Relaxed structures: Fd-3m C(111) on R-3m CuCrO2(1-102)

10 cells of C(111) on 3 of CuCrO2(1-102), with [2-31] along [02-21]; the film is strained by +0.3% and −3.5% in the plane and +0.2% along its normal. The learned potential PET-MAD placed the film on the substrate, for up to three pairs of terminations. DFT then relaxed up to 6 Å on each side of the interface, with the rest of the substrate held and the rest of the film rigid, and the same atoms of each slab alone.

The strained slab of Fd-3m C(111) alone (C140H10), relaxed in r2SCAN+rVV10:
150
Lattice="2.9692 5.962 0 -5.9385 5.962 0 0 0 28" pbc="T T F"
C -0.697 0.79 7.164
C 1.084 2.577 7.175
C -1.29 3.174 7.168
C -3.664 3.767 7.167
C 0.492 4.963 7.158
C -1.883 5.559 7.156
C -4.258 6.155 7.159
C -0.103 7.347 7.172
C -2.479 7.943 7.176
C -3.072 10.329 7.164
C -0.294 2.171 7.438
C -2.665 2.767 7.445
C 1.488 3.962 7.438
C -0.886 4.557 7.428
C -3.261 5.152 7.417
C -5.637 5.75 7.42
C 0.894 6.344 7.425
C -1.482 6.94 7.428
C -3.857 7.536 7.439
C -2.074 9.328 7.443
C -0.265 2.149 9.131
C -2.64 2.745 9.132
C 1.516 3.936 9.129
C -0.859 4.529 9.127
C -3.234 5.127 9.126
C -5.603 5.725 9.129
C 0.926 6.317 9.13
C -1.45 6.919 9.126
C -3.829 7.514 9.129
C -2.046 9.299 9.133
C -1.647 1.743 9.609
C 0.136 3.533 9.611
C -2.24 4.131 9.61
C -4.614 4.722 9.61
C 1.923 5.321 9.608
C -0.459 5.919 9.606
C -2.831 6.516 9.604
C -5.211 7.114 9.611
C -1.052 8.301 9.614
C -3.429 8.899 9.611
C -1.641 1.748 11.169
C 0.14 3.536 11.169
C -2.235 4.133 11.169
C -4.61 4.729 11.169
C 1.922 5.325 11.169
C -0.453 5.921 11.169
C -2.829 6.517 11.169
C -5.204 7.114 11.169
C -1.047 8.306 11.169
C -3.423 8.902 11.169
C -0.649 0.752 11.685
C 1.132 2.54 11.685
C -1.243 3.136 11.685
C -3.619 3.733 11.685
C 0.538 4.925 11.685
C -1.837 5.521 11.685
C -4.212 6.117 11.685
C -0.056 7.31 11.685
C -2.431 7.906 11.685
C -3.025 10.291 11.685
C -0.651 0.754 13.228
C 1.13 2.543 13.228
C -1.245 3.139 13.228
C -3.621 3.735 13.228
C 0.536 4.928 13.228
C -1.839 5.524 13.228
C -4.215 6.12 13.228
C -0.058 7.312 13.228
C -2.433 7.908 13.228
C -3.027 10.293 13.228
C -0.253 2.143 13.745
C -2.629 2.739 13.745
C 1.528 3.932 13.745
C -0.847 4.528 13.745
C -3.223 5.124 13.745
C -5.598 5.72 13.745
C 0.934 6.316 13.745
C -1.441 6.912 13.745
C -3.817 7.509 13.745
C -2.035 9.297 13.745
C -0.256 2.145 15.288
C -2.631 2.741 15.288
C 1.526 3.934 15.288
C -0.849 4.53 15.288
C -3.225 5.126 15.288
C -5.6 5.722 15.288
C 0.932 6.319 15.288
C -1.443 6.915 15.288
C -3.819 7.511 15.288
C -2.037 9.3 15.288
C -1.639 1.745 15.805
C 0.142 3.534 15.805
C -2.233 4.13 15.805
C -4.608 4.726 15.805
C 1.924 5.323 15.805
C -0.451 5.919 15.805
C -2.827 6.515 15.805
C -5.202 7.111 15.805
C -1.045 8.304 15.805
C -3.421 8.9 15.805
C -1.635 1.741 17.343
C 0.146 3.53 17.343
C -2.229 4.126 17.343
C -4.605 4.722 17.343
C 1.928 5.318 17.343
C -0.448 5.914 17.343
C -2.823 6.511 17.343
C -5.198 7.107 17.343
C -1.041 8.299 17.343
C -3.417 8.895 17.343
C -0.642 0.743 17.858
C 1.139 2.532 17.858
C -1.236 3.128 17.858
C -3.611 3.724 17.858
C 0.546 4.916 17.858
C -1.83 5.513 17.858
C -4.205 6.109 17.858
C -0.048 7.301 17.858
C -2.424 7.897 17.858
C -3.018 10.282 17.858
C -0.639 0.74 19.4
C 1.143 2.529 19.4
C -1.233 3.125 19.4
C -3.608 3.721 19.4
C 0.549 4.914 19.4
C -1.827 5.51 19.4
C -4.202 6.106 19.4
C -0.045 7.298 19.4
C -2.421 7.895 19.4
C -3.014 10.279 19.4
C -0.239 2.126 19.888
C -2.614 2.722 19.888
C 1.543 3.915 19.888
C -0.833 4.511 19.888
C -3.208 5.107 19.888
C -5.583 5.703 19.888
C 0.949 6.299 19.888
C -1.426 6.896 19.888
C -3.802 7.492 19.888
C -2.02 9.28 19.888
H -0.235 2.124 20.988
H -2.611 2.72 20.988
H 1.546 3.912 20.988
H -0.829 4.509 20.988
H -3.204 5.105 20.988
H -5.58 5.701 20.988
H 0.953 6.297 20.988
H -1.423 6.893 20.988
H -3.798 7.49 20.988
H -2.017 9.278 20.988
